Relaxed structures: Pm-3m PrCd(100) on P63mc AlN(10-10)

8 cells of PrCd(100) on 8 of AlN(10-10), with [001] along [2-42-3]; the film is strained by +4.1% and −0.1% in the plane and −4.0% along its normal. The learned potential PET-MAD placed the film on the substrate, for up to three pairs of terminations. DFT then relaxed up to 6 Å on each side of the interface, with the rest of the substrate held and the rest of the film rigid, and the same atoms of each slab alone.

The interface (112 Al, 24 Cd, 112 N and 24 Pr atoms), relaxed in r2SCAN+rVV10:
272
Lattice="6.2031 4.9718 0 -12.4063 9.9436 0 0 0 43.2" pbc="T T F"
N -3.103 3.088 7.226
N -0.002 3.088 7.226
N 3.1 3.088 7.226
N -9.306 8.06 7.226
N -6.205 8.06 7.226
N -3.103 8.06 7.226
N -0.002 8.06 7.226
N -6.205 13.031 7.226
Al -3.104 4.838 7.422
Al -0.003 4.838 7.422
Al 3.099 4.838 7.422
Al -9.308 9.81 7.422
Al -6.206 9.81 7.422
Al -3.104 9.81 7.422
Al -0.003 9.81 7.422
Al -6.206 14.782 7.422
Al -1.552 2.504 7.992
Al 1.55 2.504 7.992
Al -7.755 7.476 7.992
Al -4.653 7.476 7.992
Al -1.552 7.476 7.992
Al 1.55 7.476 7.992
Al -7.755 12.448 7.992
Al -4.653 12.448 7.992
N -4.655 5.576 8.055
N -1.553 5.576 8.055
N 1.548 5.576 8.055
N 4.65 5.576 8.055
N -10.858 10.548 8.055
N -7.756 10.548 8.055
N -4.655 10.548 8.055
N -1.553 10.548 8.055
N -1.552 3.065 9.865
N 1.55 3.065 9.865
Al -4.654 4.949 9.901
Al -1.552 4.949 9.901
Al 1.55 4.949 9.901
Al 4.651 4.949 9.901
N -7.755 8.037 9.865
N -4.654 8.037 9.865
N -1.552 8.037 9.865
N 1.55 8.037 9.865
Al -10.857 9.921 9.901
Al -7.755 9.921 9.901
Al -4.654 9.921 9.901
Al -1.552 9.921 9.901
N -7.755 13.008 9.865
N -4.654 13.008 9.865
Al -3.103 2.49 10.747
Al -0.001 2.49 10.747
Al 3.1 2.489 10.747
Al -9.306 7.461 10.747
Al -6.204 7.461 10.747
Al -3.103 7.461 10.747
Al -0.001 7.461 10.747
Al -6.204 12.433 10.747
N -0.002 0.586 10.751
N -6.205 5.558 10.751
N -3.103 5.558 10.751
N -0.002 5.558 10.751
N 3.1 5.558 10.751
N -9.306 10.53 10.751
N -6.205 10.53 10.751
N -3.103 10.53 10.751
N -3.102 3.066 12.546
N 0 3.066 12.546
N 3.102 3.066 12.546
Al -3.102 4.963 12.546
Al 0 4.963 12.546
Al 3.102 4.963 12.546
N -9.305 8.038 12.546
N -6.203 8.038 12.546
N -3.102 8.038 12.546
N 0 8.038 12.546
Al -9.305 9.935 12.546
Al -6.203 9.935 12.546
Al -3.102 9.935 12.546
Al 0 9.935 12.546
N -6.203 13.01 12.546
Al -6.203 14.907 12.546
Al -1.551 2.478 13.441
Al 1.551 2.478 13.441
N -4.652 5.552 13.441
N -1.551 5.552 13.441
N 1.551 5.552 13.441
N 4.652 5.552 13.441
Al -7.754 7.449 13.441
Al -4.652 7.449 13.441
Al -1.551 7.449 13.441
Al 1.551 7.449 13.441
N -10.856 10.524 13.441
N -7.754 10.524 13.441
N -4.652 10.524 13.441
N -1.551 10.524 13.441
Al -7.754 12.421 13.441
Al -4.652 12.421 13.441
N -1.551 3.066 15.232
N 1.551 3.066 15.232
Al -4.652 4.963 15.232
Al -1.551 4.963 15.232
Al 1.551 4.963 15.232
Al 4.652 4.963 15.232
N -7.754 8.038 15.232
N -4.652 8.038 15.232
N -1.551 8.038 15.232
N 1.551 8.038 15.232
Al -10.856 9.935 15.232
Al -7.754 9.935 15.232
Al -4.652 9.935 15.232
Al -1.551 9.935 15.232
N -7.754 13.01 15.232
N -4.652 13.01 15.232
N 0 0.58 16.127
Al 0 2.478 16.127
N -6.203 5.552 16.127
N -3.102 5.552 16.127
N 0 5.552 16.127
N 3.102 5.552 16.127
Al -6.203 7.449 16.127
Al -3.102 7.449 16.127
Al 0 7.449 16.127
Al 3.102 7.449 16.127
N -9.305 10.524 16.127
N -6.203 10.524 16.127
N -3.102 10.524 16.127
Al -9.305 12.421 16.127
Al -6.203 12.421 16.127
Al -3.102 12.421 16.127
N -3.102 3.066 17.918
N 0 3.066 17.918
N 3.102 3.066 17.918
Al -3.102 4.963 17.918
Al 0 4.963 17.918
Al 3.102 4.963 17.918
N -9.305 8.038 17.918
N -6.203 8.038 17.918
N -3.102 8.038 17.918
N 0 8.038 17.918
Al -9.305 9.935 17.918
Al -6.203 9.935 17.918
Al -3.102 9.935 17.918
Al 0 9.935 17.918
N -6.203 13.01 17.918
Al -6.203 14.907 17.918
Al -1.551 2.478 18.813
Al 1.551 2.478 18.813
N -4.652 5.552 18.813
N -1.551 5.552 18.813
N 1.551 5.552 18.813
N 4.652 5.552 18.813
Al -7.754 7.449 18.813
Al -4.652 7.449 18.813
Al -1.551 7.449 18.813
Al 1.551 7.449 18.813
N -10.856 10.524 18.813
N -7.754 10.524 18.813
N -4.652 10.524 18.813
N -1.551 10.524 18.813
Al -7.754 12.421 18.813
Al -4.652 12.421 18.813
N -1.563 3.072 20.608
N 1.556 3.071 20.614
Al -4.664 4.972 20.613
Al -1.56 4.968 20.602
Al 1.549 4.965 20.599
Al 4.661 4.96 20.602
N -7.747 8.039 20.604
N -4.645 8.033 20.613
N -1.559 8.041 20.599
N 1.549 8.045 20.605
Al -10.862 9.933 20.597
Al -7.74 9.94 20.616
Al -4.659 9.934 20.612
Al -1.54 9.939 20.604
N -7.748 13.011 20.607
N -4.654 13.01 20.595
N -0.002 0.566 21.503
Al -3.114 2.499 21.513
Al -0.007 2.452 21.48
N -6.205 5.539 21.53
N -3.11 5.561 21.514
N -0.005 5.556 21.474
N 3.104 5.576 21.482
Al -6.2 7.44 21.511
Al -0.011 7.449 21.48
Al -3.096 7.46 21.514
N -9.314 10.549 21.465
N -6.193 10.504 21.527
N -3.091 10.534 21.476
Al -9.287 12.436 21.514
Al -6.193 12.397 21.506
Al -3.105 12.431 21.481
N -0.031 3.054 23.246
Al -0.018 4.927 23.24
Al -9.339 9.985 23.239
N 3.164 3.119 23.345
Al -3.132 5.004 23.31
Al 3.127 5.017 23.256
N -6.182 8.013 23.301
N -0.028 8.008 23.264
N -9.32 8.086 23.262
N -3.071 8.068 23.343
Al -3.077 9.994 23.258
N -6.174 12.999 23.277
Al -6.2 14.884 23.316
N -3.17 3.084 23.357
Al -6.174 9.919 23.387
Al -0.011 9.906 23.353
Al 1.56 2.533 24.137
Al -7.794 7.465 24.149
N -7.786 10.487 24.146
Al -1.578 2.512 24.204
N -1.55 5.519 24.2
N 1.529 5.452 24.183
N 4.66 5.578 24.24
Al 1.458 7.312 24.174
Al -4.624 7.422 24.198
Al -1.528 7.409 24.226
N -4.597 10.529 24.21
N -1.553 10.534 24.25
N -10.861 10.581 24.203
Al -7.666 12.346 24.24
Al -4.621 12.418 24.227
N -4.677 5.526 24.281
Pr 3.214 4.329 26.131
Pr -3.535 4.099 26.248
Pr -3.308 9.518 26.194
Pr -8.789 9.685 26.24
Pr 0.088 1.124 26.265
Pr -0.213 5.322 26.326
Pr -6.294 6.251 26.383
Pr -5.728 12.273 27.137
Cd -0.48 8.275 27.892
Cd -3.276 6.662 28.091
Cd -6.011 9.164 28.312
Cd -1.417 2.967 28.528
Cd 1.992 6.048 28.532
Cd -2.674 12.01 28.455
Cd -8.52 12.08 28.528
Cd -11.089 9.928 28.882
Pr -6.107 6.446 30.144
Pr 1.384 2.979 30.178
Pr -4.061 3.685 30.159
Pr 4.567 5.175 30.184
Pr -0.874 5.944 30.235
Pr -3.086 9.138 30.152
Pr -5.508 12 30.32
Pr -8.49 9.543 30.441
Cd -1.214 3.115 32.134
Cd 1.888 5.601 32.134
Cd -3.54 6.222 32.134
Cd -0.439 8.708 32.134
Cd -5.867 9.329 32.134
Cd -11.294 9.951 32.134
Cd -2.765 11.815 32.134
Cd -8.193 12.437 32.134
Pr 1.5 2.791 34.079
Pr -3.928 3.412 34.079
Pr 4.601 5.277 34.079
Pr -0.827 5.898 34.079
Pr -6.254 6.52 34.079
Pr -3.153 9.006 34.079
Pr -8.581 9.627 34.079
Pr -5.479 12.113 34.079
Cd -1.212 3.102 35.878
Cd 1.89 5.588 35.878
Cd -3.538 6.21 35.878
Cd -0.437 8.696 35.878
Cd -5.864 9.317 35.878
Cd -11.292 9.939 35.878
Cd -2.763 11.803 35.878
Cd -8.191 12.425 35.878

The strained slab of Pm-3m PrCd(100) alone (24 Cd and 24 Pr atoms), relaxed in r2SCAN+rVV10:
48
Lattice="6.2031 4.9718 0 -12.4063 9.9436 0 0 0 22.4" pbc="T T F"
Pr 1.506 3.009 6.653
Pr -3.921 3.629 6.656
Pr 4.606 5.496 6.655
Pr -0.82 6.115 6.654
Pr -6.247 6.737 6.654
Pr -3.147 9.223 6.652
Pr -8.574 9.844 6.656
Pr -5.474 12.332 6.655
Cd -1.206 3.32 8.372
Cd 1.892 5.803 8.372
Cd -3.533 6.428 8.368
Cd -0.434 8.912 8.367
Cd -5.859 9.533 8.368
Cd -11.289 10.158 8.368
Cd -2.759 12.017 8.367
Cd -8.188 12.643 8.37
Pr 1.506 3.008 10.26
Pr -3.923 3.63 10.257
Pr 4.607 5.495 10.258
Pr -0.821 6.116 10.259
Pr -6.248 6.737 10.257
Pr -3.146 9.223 10.258
Pr -8.574 9.844 10.256
Pr -5.473 12.331 10.257
Cd -1.208 3.32 12.142
Cd 1.894 5.806 12.142
Cd -3.534 6.427 12.142
Cd -0.432 8.913 12.142
Cd -5.86 9.535 12.142
Cd -11.288 10.156 12.142
Cd -2.758 12.021 12.142
Cd -8.186 12.642 12.142
Pr 1.506 2.996 14.086
Pr -3.922 3.618 14.086
Pr 4.607 5.482 14.086
Pr -0.82 6.104 14.086
Pr -6.248 6.725 14.086
Pr -3.146 9.211 14.086
Pr -8.574 9.832 14.086
Pr -5.473 12.318 14.086
Cd -1.206 3.308 15.886
Cd 1.896 5.793 15.886
Cd -3.532 6.415 15.886
Cd -0.43 8.901 15.886
Cd -5.858 9.522 15.886
Cd -11.286 10.144 15.886
Cd -2.756 12.008 15.886
Cd -8.184 12.63 15.886

The interface (112 Al, 24 Cd, 112 N and 24 Pr atoms), relaxed in r2SCAN+rVV10:
272
Lattice="6.2031 4.9718 0 -12.4063 9.9436 0 0 0 43.2" pbc="T T F"
N -3.103 3.088 7.455
N -0.002 3.088 7.455
N 3.1 3.088 7.455
N -9.306 8.06 7.455
N -6.205 8.06 7.455
N -3.103 8.06 7.455
N -0.002 8.06 7.455
N -6.205 13.031 7.455
Al -3.104 4.838 7.651
Al -0.003 4.838 7.651
Al 3.099 4.838 7.651
Al -9.308 9.81 7.651
Al -6.206 9.81 7.651
Al -3.104 9.81 7.651
Al -0.003 9.81 7.651
Al -6.206 14.782 7.651
Al -1.552 2.504 8.221
Al 1.55 2.504 8.221
Al -7.755 7.476 8.221
Al -4.653 7.476 8.221
Al -1.552 7.476 8.221
Al 1.55 7.476 8.221
Al -7.755 12.448 8.221
Al -4.653 12.448 8.221
N -4.655 5.576 8.284
N -1.553 5.576 8.284
N 1.548 5.576 8.284
N 4.65 5.576 8.284
N -10.858 10.548 8.284
N -7.756 10.548 8.284
N -4.655 10.548 8.284
N -1.553 10.548 8.284
N -1.552 3.065 10.094
N 1.55 3.065 10.094
Al -4.654 4.949 10.13
Al -1.552 4.949 10.13
Al 1.55 4.949 10.13
Al 4.651 4.949 10.13
N -7.755 8.037 10.094
N -4.654 8.037 10.094
N -1.552 8.037 10.094
N 1.55 8.037 10.094
Al -10.857 9.921 10.13
Al -7.755 9.921 10.13
Al -4.654 9.921 10.13
Al -1.552 9.921 10.13
N -7.755 13.008 10.094
N -4.654 13.008 10.094
N -0.002 0.586 10.98
Al -3.103 2.49 10.976
Al -0.001 2.49 10.976
Al 3.1 2.489 10.976
N -6.205 5.558 10.98
N -3.103 5.558 10.98
N -0.002 5.558 10.98
N 3.1 5.558 10.98
Al -9.306 7.461 10.976
Al -6.204 7.461 10.976
Al -3.103 7.461 10.976
Al -0.001 7.461 10.976
N -9.306 10.53 10.98
N -6.205 10.53 10.98
N -3.103 10.53 10.98
Al -6.204 12.433 10.976
N -3.102 3.066 12.775
N 0 3.066 12.775
N 3.102 3.066 12.775
Al -3.102 4.963 12.775
Al 0 4.963 12.775
Al 3.102 4.963 12.775
N -9.305 8.038 12.775
N -6.203 8.038 12.775
N -3.102 8.038 12.775
N 0 8.038 12.775
Al -9.305 9.935 12.775
Al -6.203 9.935 12.775
Al -3.102 9.935 12.775
Al 0 9.935 12.775
N -6.203 13.01 12.775
Al -6.203 14.907 12.775
Al -1.551 2.478 13.67
Al 1.551 2.478 13.67
N -4.652 5.552 13.67
N -1.551 5.552 13.67
N 1.551 5.552 13.67
N 4.652 5.552 13.67
Al -7.754 7.449 13.67
Al -4.652 7.449 13.67
Al -1.551 7.449 13.67
Al 1.551 7.449 13.67
N -10.856 10.524 13.67
N -7.754 10.524 13.67
N -4.652 10.524 13.67
N -1.551 10.524 13.67
Al -7.754 12.421 13.67
Al -4.652 12.421 13.67
N -1.551 3.066 15.461
N 1.551 3.066 15.461
Al -4.652 4.963 15.461
Al -1.551 4.963 15.461
Al 1.551 4.963 15.461
Al 4.652 4.963 15.461
N -7.754 8.038 15.461
N -4.652 8.038 15.461
N -1.551 8.038 15.461
N 1.551 8.038 15.461
Al -10.856 9.935 15.461
Al -7.754 9.935 15.461
Al -4.652 9.935 15.461
Al -1.551 9.935 15.461
N -7.754 13.01 15.461
N -4.652 13.01 15.461
N 0 0.58 16.356
Al 0 2.478 16.356
N -6.203 5.552 16.356
N -3.102 5.552 16.356
N 0 5.552 16.356
N 3.102 5.552 16.356
Al -6.203 7.449 16.356
Al -3.102 7.449 16.356
Al 0 7.449 16.356
Al 3.102 7.449 16.356
N -9.305 10.524 16.356
N -6.203 10.524 16.356
N -3.102 10.524 16.356
Al -9.305 12.421 16.356
Al -6.203 12.421 16.356
Al -3.102 12.421 16.356
N -3.102 3.066 18.147
N 0 3.066 18.147
N 3.102 3.066 18.147
Al -3.102 4.963 18.147
Al 0 4.963 18.147
Al 3.102 4.963 18.147
N -9.305 8.038 18.147
N -6.203 8.038 18.147
N -3.102 8.038 18.147
N 0 8.038 18.147
Al -9.305 9.935 18.147
Al -6.203 9.935 18.147
Al -3.102 9.935 18.147
Al 0 9.935 18.147
N -6.203 13.01 18.147
Al -6.203 14.907 18.147
Al -1.551 2.478 19.042
Al 1.551 2.478 19.042
N -4.652 5.552 19.042
N -1.551 5.552 19.042
N 1.551 5.552 19.042
N 4.652 5.552 19.042
Al -7.754 7.449 19.042
Al -4.652 7.449 19.042
Al -1.551 7.449 19.042
Al 1.551 7.449 19.042
N -10.856 10.524 19.042
N -7.754 10.524 19.042
N -4.652 10.524 19.042
N -1.551 10.524 19.042
Al -7.754 12.421 19.042
Al -4.652 12.421 19.042
N -1.542 3.064 20.842
N 1.542 3.066 20.844
Al -4.65 4.965 20.836
Al -1.55 4.963 20.836
Al 1.544 4.965 20.845
Al 4.651 4.97 20.839
N -7.753 8.039 20.837
N -4.658 8.043 20.837
N -1.536 8.041 20.837
N 1.559 8.038 20.833
Al -10.862 9.938 20.831
Al -7.754 9.934 20.822
Al -4.656 9.942 20.838
Al -1.536 9.94 20.837
N -7.766 13.015 20.829
N -4.662 13.007 20.846
N 0.007 0.58 21.729
Al 3.095 2.483 21.731
N -0.014 5.55 21.741
N 3.1 5.546 21.728
N -6.19 5.557 21.739
N -3.101 5.564 21.722
Al -6.206 7.448 21.738
Al 0.019 7.446 21.73
Al 3.109 7.438 21.723
Al -3.097 7.455 21.705
N -9.301 10.529 21.705
N -6.221 10.519 21.721
N -3.091 10.528 21.702
Al -6.233 12.411 21.719
Al -3.099 12.411 21.715
Al 0.001 2.476 21.757
N -3.081 3.11 23.503
N 3.088 3.05 23.54
Al -3.104 4.995 23.522
Al 3.097 4.954 23.544
N -9.306 8.051 23.528
N -3.079 8.073 23.493
N 0.055 8.08 23.532
Al -9.278 9.939 23.477
Al -6.229 9.945 23.533
Al -3.083 9.964 23.511
N -6.273 13.005 23.525
Al -6.21 14.901 23.529
N 0.006 3.074 23.589
Al -6.179 5.001 23.563
Al -0.015 4.975 23.564
N -6.221 8.046 23.552
N 1.539 5.604 24.313
N 4.661 5.584 24.325
Al -1.507 7.48 24.34
N -4.655 10.553 24.269
Al -4.7 12.379 24.27
Al -1.565 2.46 24.427
N -4.618 5.632 24.42
N -1.574 5.612 24.431
Al 1.602 7.441 24.39
Al -4.621 7.49 24.363
N -10.833 10.469 24.393
N -1.544 10.518 24.4
Al 1.556 2.413 24.453
Al -7.784 7.392 24.454
N -7.778 10.491 24.454
Al -7.798 12.359 24.475
Cd 4.895 4.914 26.454
Cd 1.294 5.317 26.525
Cd -6.888 9.215 26.458
Cd -1.963 9.159 26.465
Pr -10.06 9.785 26.518
Cd -4.322 10.985 26.541
Cd -5.598 5.932 26.551
Pr -2.348 5.581 26.677
Cd -2.912 2.531 26.889
Cd 2.854 2.92 26.889
Pr -0.007 2.735 28.207
Pr -6.778 12.143 28.203
Pr 0.486 8.099 28.255
Pr -8.016 6.808 28.393
Pr -4.51 8.5 28.467
Pr 3.164 5.214 29.068
Cd -12.174 9.864 29.766
Cd -9.651 11.848 29.848
Cd -2.804 3.479 29.877
Cd -0.068 5.429 30.006
Cd -7.428 9.489 30.146
Cd -5.099 5.797 30.155
Cd -1.907 8.646 30.332
Cd -4.377 11.684 30.352
Pr -0.053 2.689 32.081
Pr 3.049 5.175 32.081
Pr -2.379 5.797 32.081
Pr -7.807 6.418 32.081
Pr 0.722 8.283 32.081
Pr -4.705 8.904 32.081
Pr -10.133 9.526 32.081
Pr -7.032 12.011 32.081
Cd 2.662 2.377 34.06
Cd -2.765 2.999 34.06
Cd 5.764 4.863 34.06
Cd 0.336 5.485 34.06
Cd -5.091 6.106 34.06
Cd -1.99 8.592 34.06
Cd -7.418 9.213 34.06
Cd -4.316 11.699 34.06
Pr -0.05 2.683 35.778
Pr 3.051 5.169 35.778
Pr -2.377 5.791 35.778
Pr -7.804 6.412 35.778
Pr 0.725 8.277 35.778
Pr -4.703 8.898 35.778
Pr -10.13 9.52 35.778
Pr -7.029 12.005 35.778

The strained slab of Pm-3m PrCd(100) alone (24 Cd and 24 Pr atoms), relaxed in r2SCAN+rVV10:
48
Lattice="6.2031 4.9718 0 -12.4063 9.9436 0 0 0 22.4" pbc="T T F"
Cd 2.634 2.326 6.529
Cd -2.794 2.948 6.529
Cd 5.735 4.812 6.529
Cd 0.307 5.434 6.529
Cd -5.121 6.055 6.529
Cd -2.019 8.541 6.529
Cd -7.447 9.163 6.529
Cd -4.345 11.649 6.529
Pr -0.082 2.636 8.329
Pr 3.019 5.122 8.329
Pr -2.409 5.744 8.329
Pr -7.836 6.365 8.329
Pr 0.693 8.23 8.329
Pr -4.735 8.851 8.329
Pr -10.162 9.473 8.329
Pr -7.061 11.959 8.329
Cd 2.632 2.334 10.269
Cd -2.796 2.956 10.269
Cd 5.733 4.82 10.269
Cd 0.305 5.442 10.269
Cd -5.122 6.063 10.269
Cd -2.021 8.549 10.269
Cd -7.449 9.171 10.269
Cd -4.347 11.657 10.269
Pr -0.085 2.642 12.174
Pr 3.016 5.128 12.174
Pr -2.412 5.749 12.174
Pr -7.839 6.371 12.174
Pr 0.69 8.235 12.174
Pr -4.738 8.857 12.174
Pr -10.165 9.478 12.174
Pr -7.064 11.964 12.174
Cd 2.63 2.33 14.152
Cd -2.798 2.951 14.152
Cd 5.732 4.816 14.152
Cd 0.304 5.437 14.152
Cd -5.124 6.058 14.152
Cd -2.022 8.544 14.152
Cd -7.45 9.166 14.152
Cd -4.348 11.652 14.152
Pr -0.083 2.636 15.871
Pr 3.019 5.122 15.871
Pr -2.409 5.743 15.871
Pr -7.837 6.364 15.871
Pr 0.693 8.229 15.871
Pr -4.735 8.85 15.871
Pr -10.163 9.472 15.871
Pr -7.061 11.958 15.871
